Relaxed surfaces of CsCu6O8 (Cmmm)

Miller indices refer to the conventional cell with roughly a = 5.5 Å, b = 10.2 Å, c = 7.8 Å. A slab's termination, or an adsorbate's site, needn't be the most stable one. Unless it was free, the lattice is the bulk crystal's, which may come from another functional.

A (001) slab (8 Cs, 48 Cu and 64 O atoms, net moment 0.8 μB), relaxed in r2SCAN:
120
Lattice="10.2309 0 0 0 11.0543 0 0 0 31.9966" pbc="T T F"
Cs 5.115 2.877 8.516
Cs 0 10.952 8.519
O 1.319 1.369 10.711
O 3.796 1.418 10.71
O 6.434 1.418 10.71
O 8.912 1.369 10.711
O 1.314 4.176 10.721
O 3.773 4.164 10.719
O 6.458 4.164 10.719
O 8.917 4.176 10.721
Cu 2.545 5.55 10.715
Cu 7.686 5.55 10.715
O 1.331 6.93 10.661
O 3.784 6.913 10.658
O 6.447 6.913 10.658
O 8.9 6.93 10.661
Cu 2.569 8.292 10.717
Cu 7.661 8.292 10.717
O 1.343 9.676 10.725
O 3.8 9.664 10.723
O 6.431 9.664 10.723
O 8.887 9.676 10.725
Cu 2.591 0.007 10.778
Cu 7.64 0.007 10.778
Cu 2.525 2.781 10.777
Cu 7.706 2.781 10.777
Cu 0 6.929 12.043
Cu 5.115 6.927 12.04
Cu 0 1.391 12.112
Cu 5.115 1.409 12.112
Cu 0 4.187 12.104
Cu 5.115 4.18 12.117
Cu 0 9.674 12.123
Cu 5.115 9.667 12.106
Cu 2.569 5.554 13.426
Cu 7.662 5.554 13.426
O 1.327 6.926 13.444
O 3.789 6.942 13.44
O 6.442 6.942 13.44
O 8.904 6.926 13.444
Cu 2.547 8.315 13.429
Cu 7.684 8.315 13.429
Cu 2.57 0.022 13.463
Cu 7.661 0.022 13.463
O 1.327 1.399 13.5
O 3.788 1.415 13.499
O 6.443 1.415 13.499
O 8.904 1.399 13.5
Cu 2.545 2.791 13.459
Cu 7.686 2.791 13.459
O 1.326 4.187 13.496
O 3.787 4.17 13.504
O 6.443 4.17 13.504
O 8.905 4.187 13.496
O 1.328 9.699 13.512
O 3.789 9.683 13.501
O 6.442 9.683 13.501
O 8.902 9.699 13.512
Cs 0 0.055 16.014
Cs 5.115 2.762 16.012
Cs 0 5.581 15.984
Cs 5.115 8.288 15.983
O 1.328 4.173 18.492
O 3.789 4.155 18.5
O 6.441 4.155 18.5
O 8.903 4.173 18.492
Cu 2.571 5.551 18.538
Cu 7.66 5.551 18.538
O 1.328 6.927 18.497
O 3.789 6.943 18.497
O 6.442 6.943 18.497
O 8.903 6.927 18.497
Cu 2.546 8.321 18.534
Cu 7.685 8.321 18.534
O 1.327 9.714 18.496
O 3.787 9.698 18.485
O 6.444 9.698 18.485
O 8.904 9.714 18.496
Cu 2.569 0.028 18.568
Cu 7.662 0.028 18.568
O 1.326 1.4 18.556
O 3.788 1.417 18.553
O 6.442 1.417 18.553
O 8.904 1.4 18.556
Cu 2.546 2.789 18.571
Cu 7.685 2.789 18.571
Cu 0 4.163 19.88
Cu 5.115 4.155 19.892
Cu 0 6.934 19.884
Cu 5.115 6.952 19.885
Cu 0 9.73 19.89
Cu 5.115 9.722 19.874
Cu 0 1.415 19.956
Cu 5.115 1.414 19.953
Cu 2.59 5.561 21.22
Cu 7.641 5.561 21.22
Cu 2.525 8.336 21.219
Cu 7.706 8.336 21.219
Cu 2.546 0.051 21.28
Cu 7.685 0.051 21.28
O 1.332 1.43 21.338
O 3.785 1.412 21.336
O 6.446 1.412 21.336
O 8.899 1.43 21.338
Cu 2.57 2.793 21.281
Cu 7.661 2.793 21.281
O 1.342 4.178 21.278
O 3.802 4.167 21.275
O 6.429 4.167 21.275
O 8.888 4.178 21.278
O 1.319 6.925 21.286
O 8.912 6.925 21.286
O 3.797 6.973 21.286
O 6.434 6.973 21.286
O 1.316 9.733 21.274
O 3.772 9.721 21.272
O 6.459 9.721 21.272
O 8.915 9.733 21.274
Cs 0 5.465 23.481
Cs 5.115 8.445 23.478

A (201) slab (8 Cs, 48 Cu and 64 O atoms), relaxed in r2SCAN:
120
Lattice="10.2309 0 0 0 16.5774 0 0 0 25.9057" pbc="T T F"
Cu 2.551 1.143 8.499
Cu 7.68 1.143 8.499
O 3.831 2.502 8.549
O 6.4 2.502 8.549
Cu 2.564 9.433 8.502
Cu 7.666 9.433 8.502
O 1.297 2.543 8.565
O 8.933 2.543 8.565
O 1.284 10.792 8.552
O 3.818 10.834 8.569
O 6.413 10.834 8.569
O 8.946 10.792 8.552
Cu 5.115 1.324 9.08
Cu 0 1.359 9.098
Cs 0 5.516 9.137
Cu 0 9.614 9.084
Cu 5.115 9.649 9.101
Cs 5.115 13.803 9.136
O 1.294 0.093 9.425
O 3.817 0.064 9.396
O 6.414 0.064 9.396
O 8.936 0.093 9.425
O 1.298 8.354 9.399
O 3.821 8.383 9.428
O 6.41 8.383 9.428
O 8.933 8.354 9.399
Cu 2.589 3.14 9.875
Cu 7.642 3.14 9.875
Cu 2.527 11.43 9.878
Cu 7.704 11.43 9.878
Cu 2.572 0.468 10.818
Cu 7.659 0.468 10.818
Cu 2.544 8.758 10.821
Cu 7.687 8.758 10.821
O 1.33 3.618 11.211
O 3.793 3.604 11.244
O 6.438 3.604 11.244
O 8.901 3.618 11.211
O 1.322 11.894 11.248
O 3.785 11.908 11.214
O 6.445 11.908 11.214
O 8.908 11.894 11.248
Cs 5.115 6.395 11.513
Cs 0 14.683 11.513
Cu 0 2.304 11.681
Cu 5.115 2.289 11.702
Cu 0 10.579 11.706
Cu 5.115 10.594 11.685
O 1.323 0.966 12.129
O 3.791 0.959 12.149
O 6.439 0.959 12.149
O 8.908 0.966 12.129
O 3.793 9.256 12.133
O 6.438 9.256 12.133
O 1.324 9.249 12.152
O 8.907 9.249 12.152
Cu 2.546 4.059 12.513
Cu 7.685 4.059 12.513
Cu 2.57 12.348 12.516
Cu 7.661 12.348 12.516
Cu 2.546 1.503 13.39
Cu 7.685 1.503 13.39
Cu 2.57 9.793 13.393
Cu 7.661 9.793 13.393
O 1.323 4.596 13.773
O 3.791 4.603 13.754
O 6.44 4.603 13.754
O 8.908 4.596 13.773
O 1.324 12.893 13.757
O 3.793 12.886 13.776
O 6.438 12.886 13.776
O 8.907 12.893 13.757
Cu 0 3.257 14.221
Cu 5.115 3.273 14.2
Cu 5.115 11.547 14.225
Cu 0 11.562 14.203
Cs 0 7.457 14.393
Cs 5.115 15.746 14.392
O 1.33 1.944 14.692
O 8.901 1.944 14.692
O 3.793 1.958 14.658
O 6.438 1.958 14.658
O 1.322 10.248 14.661
O 3.785 10.234 14.695
O 6.446 10.234 14.695
O 8.908 10.248 14.661
Cu 2.572 5.094 15.084
Cu 7.659 5.094 15.084
Cu 2.544 13.384 15.087
Cu 7.687 13.384 15.087
Cu 2.589 2.422 16.027
Cu 7.642 2.422 16.027
Cu 2.527 10.712 16.031
Cu 7.704 10.712 16.031
O 1.294 5.468 16.477
O 3.817 5.497 16.506
O 6.414 5.497 16.506
O 8.936 5.468 16.477
O 1.298 13.788 16.51
O 3.821 13.759 16.48
O 6.41 13.759 16.48
O 8.933 13.788 16.51
Cs 0 0.049 16.769
Cu 0 4.203 16.805
Cu 5.115 4.237 16.822
Cs 5.115 8.336 16.769
Cu 0 12.528 16.825
Cu 5.115 12.493 16.808
O 1.297 3.018 17.337
O 8.933 3.018 17.337
O 3.818 11.308 17.34
O 6.413 11.308 17.34
O 3.831 3.059 17.354
O 6.4 3.059 17.354
Cu 2.551 4.419 17.403
Cu 7.68 4.419 17.403
O 1.284 11.35 17.357
O 8.946 11.35 17.357
Cu 2.564 12.709 17.407
Cu 7.666 12.709 17.407

A (021) slab (6 Cs, 36 Cu and 48 O atoms, net moment 0.8 μB), relaxed in r2SCAN with the first 32 atoms held:
90
Lattice="5.5272 0 0 -0.0345 18.6695 0 0 0 29.2168" pbc="T T F"
Cs 2.738 6.994 12.469
Cs 5.484 16.329 12.469
O 1.366 0.487 12.736
O 4.146 0.488 12.737
O 1.365 9.823 12.737
O 4.112 9.822 12.736
Cu 2.737 3.448 13.218
Cu 5.501 3.461 13.198
Cu 2.72 12.796 13.198
Cu 5.484 12.783 13.218
O 1.346 2.815 14.261
O 4.127 2.817 14.262
O 1.346 12.151 14.262
O 4.093 12.15 14.261
Cu 1.36 0.925 14.608
Cu 4.133 0.925 14.608
Cu 1.352 10.26 14.608
Cu 4.106 10.26 14.608
O 1.365 8.369 14.956
O 4.112 8.368 14.955
O 1.331 17.703 14.955
O 4.112 17.704 14.956
Cu 2.738 7.724 16.019
Cu 5.502 7.737 15.999
Cu 2.721 17.072 15.999
Cu 5.484 17.058 16.019
O 1.346 1.362 16.48
O 4.127 1.363 16.481
O 1.346 10.698 16.481
O 4.093 10.696 16.48
Cs 5.501 4.191 16.748
Cs 2.721 13.525 16.748
Cs 2.754 0.19 8.237
O 1.351 4.845 9.177
O 4.129 4.851 9.151
O 1.339 14.235 9.187
O 4.102 14.232 9.217
Cu 2.72 15.444 9.34
Cu 5.484 15.447 9.279
Cu 2.74 6.043 9.395
O 1.335 16.624 9.416
O 4.105 16.623 9.424
Cu 5.504 6.05 9.458
O 4.112 7.169 9.744
O 1.368 7.167 9.755
Cu 1.369 3.459 10.342
Cu 4.123 3.458 10.297
Cu 1.337 12.826 10.324
Cu 4.118 12.837 10.38
O 1.384 1.617 10.534
O 4.127 1.62 10.535
O 1.355 11.021 10.601
O 4.122 11.027 10.601
Cu 5.518 1.082 11.647
Cu 2.757 1.064 11.671
Cu 2.738 10.44 11.671
Cu 5.503 10.401 11.665
O 4.11 4.073 12.144
O 1.365 4.124 12.173
O 1.33 13.447 12.157
O 4.11 13.51 12.194
O 1.347 7.06 17.044
O 4.095 16.344 17.022
O 4.129 7.112 17.072
O 1.348 16.407 17.06
Cu 5.501 0.745 17.546
Cu 5.482 10.12 17.546
Cu 2.736 0.784 17.552
Cu 2.721 10.103 17.57
O 1.357 0.164 18.616
O 4.117 0.158 18.616
O 1.328 9.568 18.683
O 4.112 9.564 18.682
Cu 4.086 17.017 18.837
Cu 1.343 7.726 18.875
Cu 4.116 7.727 18.92
Cu 1.34 17.028 18.893
O 1.344 4.018 19.462
O 4.127 4.016 19.472
Cu 2.735 5.135 19.759
Cu 5.499 5.142 19.822
O 1.342 13.231 19.801
O 4.1 13.231 19.793
Cu 2.721 14.407 19.938
Cu 5.485 14.41 19.876
O 1.361 6.34 20.04
O 1.339 15.62 20.03
O 4.103 15.622 20
O 4.11 6.333 20.066
Cs 5.485 10.995 20.98

A (110) slab (6 Cs, 36 Cu and 48 O atoms), relaxed in r2SCAN:
90
Lattice="7.8083 0 0 0.0122 11.6284 0 0 0 29.7946" pbc="T T F"
O 1.267 2.762 8.323
O 6.493 2.764 8.298
O 1.273 8.576 8.323
O 6.499 8.578 8.298
Cu 1.2 1.109 8.94
Cu 6.545 1.107 8.906
Cu 7.781 3.899 8.858
Cu 1.206 6.924 8.94
Cu 6.552 6.922 8.906
Cu 7.787 9.713 8.858
O 1.319 5.127 9.447
O 6.433 5.127 9.428
O 1.325 10.941 9.447
O 6.439 10.941 9.428
Cs 3.881 3.309 9.799
Cs 3.888 9.123 9.799
O 1.414 1.422 10.828
O 6.37 1.416 10.796
O 1.42 7.236 10.828
O 6.376 7.23 10.796
Cu 7.786 2.565 11.329
Cu 1.327 5.488 11.276
Cu 6.446 5.487 11.257
Cu 7.793 8.379 11.329
Cu 1.333 11.302 11.276
Cu 6.452 11.301 11.257
O 1.371 3.754 11.879
O 6.387 3.75 11.863
O 1.377 9.568 11.879
O 6.393 9.565 11.863
O 1.384 0.038 13.088
O 6.393 0.039 13.068
O 1.39 5.852 13.088
O 6.399 5.853 13.068
Cu 7.789 1.216 13.693
Cu 1.343 4.117 13.69
Cu 6.433 4.118 13.672
Cu 7.795 7.03 13.693
Cu 1.349 9.931 13.69
Cu 6.44 9.933 13.672
O 1.374 2.382 14.325
O 6.388 2.385 14.305
O 1.38 8.196 14.325
O 6.394 8.199 14.305
Cs 3.886 0.56 14.897
Cs 3.892 6.374 14.897
O 1.39 4.549 15.49
O 6.404 4.552 15.47
O 1.396 10.364 15.49
O 6.41 10.366 15.47
Cu 1.344 2.816 16.123
Cu 6.435 2.817 16.104
Cu 7.797 5.718 16.102
Cu 1.351 8.63 16.123
Cu 6.441 8.631 16.104
Cu 7.804 11.532 16.102
O 1.379 1.081 16.726
O 6.388 1.082 16.706
O 1.385 6.895 16.726
O 6.394 6.896 16.706
O 1.391 3.184 17.932
O 6.407 3.181 17.915
O 1.397 8.998 17.932
O 6.413 8.995 17.915
Cu 1.332 1.447 18.537
Cu 6.451 1.446 18.518
Cu 7.8 4.369 18.465
Cu 1.338 7.261 18.537
Cu 6.457 7.26 18.518
Cu 7.806 10.183 18.465
O 1.408 5.518 18.999
O 6.364 5.512 18.967
O 1.414 11.332 18.999
O 6.37 11.327 18.967
Cs 3.896 3.625 19.996
Cs 3.902 9.439 19.996
O 6.459 1.807 20.348
O 6.465 7.622 20.348
O 1.345 1.807 20.367
O 1.351 7.622 20.367
Cu 1.226 0.013 20.889
Cu 6.572 0.01 20.855
Cu 7.805 3.035 20.937
Cu 1.232 5.827 20.889
Cu 6.578 5.825 20.855
Cu 7.811 8.849 20.937
O 1.285 4.17 21.497
O 6.511 4.172 21.472
O 1.291 9.984 21.497
O 6.517 9.986 21.472

A (121) slab (8 Cs, 48 Cu and 64 O atoms, net moment 4 μB), relaxed in r2SCAN:
120
Lattice="9.5765 0 0 -3.1766 13.6348 0 0 0 30.4523" pbc="T T F"
O 9.123 1.632 7.786
Cu 5.495 13.607 8.188
O 5.136 11.855 8.42
Cu -0.679 3.106 8.708
O 7.825 4.635 8.802
O -0.288 7.944 8.806
Cu -0.963 6.319 8.901
Cs 6.361 9.179 9.102
O 1.827 6.945 9.927
Cu 4.301 12.04 10.001
O 8.265 0.059 10.051
O 0.501 3.59 10.133
Cu 1.048 5.373 10.066
O 3.634 10.36 10.085
Cu 0.807 8.416 10.158
Cu 7.368 1.609 10.364
O 6.209 3.031 10.42
Cu 6.952 4.737 10.421
O -0.242 9.98 10.416
O 1.48 13.18 10.409
O 7.567 6.437 10.514
Cu 0.667 11.609 10.52
Cs 1.746 0.786 10.697
Cu 2.736 10.54 11.627
O 1.925 8.875 11.657
O 3.578 12.167 11.696
O 8.53 2.039 11.831
Cu -0.379 3.754 11.762
O 0.298 5.43 11.84
Cu 5.637 0.038 11.869
Cu -0.842 6.937 11.93
O 6.085 4.886 12.043
O 4.514 1.557 12.11
Cu 5.353 3.206 12.065
O -1.921 8.5 12.067
Cu -1.064 10.131 12.082
O -0.374 11.806 12.122
Cs 3.269 6.211 12.581
Cu 1.093 9.104 13.305
O 1.936 10.723 13.291
O 6.719 0.552 13.365
Cu 7.531 2.219 13.367
O 8.319 3.884 13.384
O 0.312 7.453 13.365
Cu 7.176 5.423 13.553
Cu 0.789 12.252 13.568
O 4.481 3.465 13.678
O 6.039 6.963 13.746
Cu 6.89 8.608 13.745
O -1.906 10.281 13.728
O 2.862 0.172 13.78
Cu 3.705 1.799 13.765
Cs 4.795 11.488 14.369
Cu 5.872 0.757 15.008
O 6.7 2.411 15.001
Cu -0.509 7.607 15.015
O 0.354 9.257 14.996
O -1.303 5.933 15.061
O 1.921 12.708 15.062
Cu 5.568 3.942 15.212
Cu -0.792 10.781 15.24
Cu 2.081 0.332 15.445
O 2.855 2.015 15.391
Cu 5.285 7.116 15.437
O 6.08 8.79 15.392
O 4.423 5.466 15.456
O -1.924 12.312 15.451
Cs -0.019 3.236 16.083
O 5.091 0.916 16.672
O 6.682 4.443 16.724
Cu 7.463 6.115 16.708
O -1.263 7.76 16.707
Cu 1.072 12.924 16.687
O 0.295 11.258 16.775
Cu 3.988 2.471 16.884
Cu 7.177 9.3 16.899
O 1.234 0.537 17.087
Cu 3.684 5.619 17.147
O 4.465 7.27 17.087
O 6.034 10.839 17.068
Cu -2.754 12.504 17.086
O 2.84 4 17.161
Cs 1.507 8.512 17.872
O 5.151 2.917 18.33
O 0.262 13.166 18.342
Cu 5.84 4.592 18.37
O 6.698 6.224 18.385
O -1.309 9.837 18.41
Cu -0.576 11.517 18.387
Cu 5.618 7.786 18.523
Cu 2.317 1.05 18.584
O 4.479 9.293 18.612
O 5.823 12.684 18.621
Cu 5.156 10.969 18.69
O 1.199 2.556 18.756
Cu 2.04 4.184 18.825
O 2.852 5.848 18.795
Cs 6.207 0.302 19.755
Cu 4.11 3.114 19.933
O 6.786 8.286 19.938
O 3.297 1.543 20.044
O 5.018 4.743 20.036
Cu -2.175 9.986 20.031
O -1.432 11.692 20.032
Cu -2.591 13.114 20.088
Cu 3.97 6.307 20.294
O 4.275 11.133 20.319
O 9.265 1.029 20.401
O 1.143 4.363 20.367
Cu 3.728 9.351 20.386
Cu 0.475 2.683 20.452
O 2.949 7.778 20.525
Cs 7.992 5.544 21.35
O 5.065 6.779 21.647
Cu 5.74 8.404 21.551
O 6.528 10.088 21.651
Cu 5.456 11.617 21.745
O -0.36 2.868 22.032
Cu 8.858 1.116 22.264
O 5.23 13.091 22.666

A (221) slab (10 Cs, 60 Cu and 80 O atoms), relaxed in r2SCAN:
150
Lattice="11.6284 0 0 -2.6435 16.3653 0 0 0 27.695" pbc="T T F"
O 1.536 10.259 8.223
O 7.35 10.259 8.223
O 2.665 2.318 8.425
O 8.479 2.318 8.425
Cu -0.102 10.463 8.827
Cu 5.712 10.463 8.827
Cu 1.005 2.428 9.019
Cu 6.819 2.428 9.019
O 1.586 7.793 8.967
O 7.4 7.793 8.967
Cu 2.696 9.216 9.12
Cu 8.51 9.216 9.12
Cs 3.085 5.24 9.247
Cs 8.899 5.24 9.247
O 0.035 16.213 9.19
O 5.849 16.213 9.19
Cu 3.807 1.248 9.33
Cu 9.622 1.248 9.33
O 3.893 10.684 9.283
O 9.707 10.684 9.283
O 5.027 2.707 9.488
O 10.841 2.707 9.488
Cu -0.05 8.072 9.573
Cu 5.764 8.072 9.573
Cu 1.025 0.083 9.761
Cu 6.839 0.083 9.761
O 3.947 8.112 10.052
O 9.762 8.112 10.052
O 5.043 0.132 10.281
O 10.857 0.132 10.281
O 0.146 11.165 10.586
O 5.96 11.165 10.586
O 1.321 3.117 10.791
O 7.136 3.117 10.791
Cu -1.601 11.239 11.02
Cu 4.213 11.239 11.02
Cu -0.421 3.185 11.255
Cu 5.393 3.185 11.255
Cs 0.631 14.124 11.323
Cs 6.445 14.124 11.323
O 0.198 8.453 11.436
O 6.012 8.453 11.436
Cu 1.327 9.983 11.489
Cu 7.141 9.983 11.489
O 1.339 0.388 11.635
O 7.153 0.388 11.635
O 2.488 11.497 11.599
O 8.302 11.497 11.599
Cu 2.48 1.912 11.708
Cu 8.294 1.912 11.708
O 3.657 3.416 11.812
O 9.471 3.416 11.812
Cu 4.255 8.675 11.803
Cu 10.069 8.675 11.803
Cu 5.408 0.612 12.047
Cu 11.222 0.612 12.047
O 2.527 8.82 12.413
O 8.341 8.82 12.413
O 3.676 0.734 12.635
O 9.49 0.734 12.635
O -1.205 11.864 12.72
O 4.609 11.864 12.72
O -0.052 3.72 12.985
O 5.762 3.72 12.985
Cu 2.887 12.005 13.329
Cu 8.701 12.005 13.329
Cu 4.021 3.885 13.562
Cu 9.835 3.885 13.562
O -1.184 9.178 13.55
O 4.631 9.178 13.55
Cu -0.022 10.711 13.718
Cu 5.792 10.711 13.718
O -0.04 1.039 13.808
O 5.774 1.039 13.808
Cs 0.556 6.636 13.847
Cs 6.37 6.636 13.847
O 1.151 12.232 13.887
O 6.966 12.232 13.887
Cu 1.133 2.56 13.977
Cu 6.948 2.56 13.977
O 2.295 4.094 14.145
O 8.109 4.094 14.145
Cu 2.904 9.386 14.133
Cu 8.719 9.386 14.132
Cu 4.039 1.267 14.366
Cu 9.853 1.267 14.366
O 1.164 9.551 14.71
O 6.978 9.551 14.71
O 2.317 1.408 14.975
O 8.131 1.408 14.975
O 3.25 12.537 15.06
O 9.064 12.537 15.06
O 4.399 4.452 15.282
O 10.213 4.452 15.282
Cu 1.518 12.66 15.648
Cu 7.332 12.66 15.648
Cu 2.671 4.597 15.892
Cu 8.485 4.597 15.892
O 3.269 9.856 15.883
O 9.083 9.856 15.883
Cu -1.368 11.36 15.987
Cu 4.446 11.36 15.987
O 4.438 1.775 16.096
O 10.252 1.775 16.096
O -0.227 12.884 16.06
O 5.587 12.884 16.06
Cu -0.215 3.289 16.206
Cu 5.599 3.289 16.206
O 0.914 4.819 16.259
O 6.728 4.819 16.259
Cu 1.533 10.086 16.44
Cu 7.347 10.086 16.44
Cs -2.163 15.512 16.372
Cs 3.651 15.512 16.372
Cu 2.713 2.032 16.675
Cu 8.527 2.032 16.675
O -0.21 10.155 16.904
O 5.604 10.155 16.904
O 0.965 2.107 17.109
O 6.78 2.107 17.109
O 1.883 13.139 17.414
O 7.697 13.139 17.414
O 2.978 5.159 17.643
O 8.793 5.159 17.643
Cu 0.087 13.189 17.934
Cu 5.901 13.189 17.934
Cu 1.161 5.199 18.122
Cu 6.976 5.199 18.122
O 1.899 10.564 18.207
O 7.713 10.564 18.207
O 3.033 2.588 18.412
O 8.847 2.588 18.412
Cs 3.841 8.032 18.448
Cs 9.655 8.032 18.448
Cu 3.119 12.024 18.365
Cu 8.933 12.024 18.365
O -1.567 13.424 18.505
O 4.248 13.424 18.505
Cu 4.23 4.056 18.575
Cu 10.045 4.056 18.575
O -0.474 5.479 18.728
O 5.34 5.479 18.728
Cu 0.107 10.844 18.676
Cu 5.921 10.844 18.676
Cu 1.214 2.809 18.868
Cu 7.028 2.809 18.868
O -1.553 10.954 19.27
O 4.261 10.954 19.27
O -0.425 3.012 19.472
O 5.39 3.012 19.472
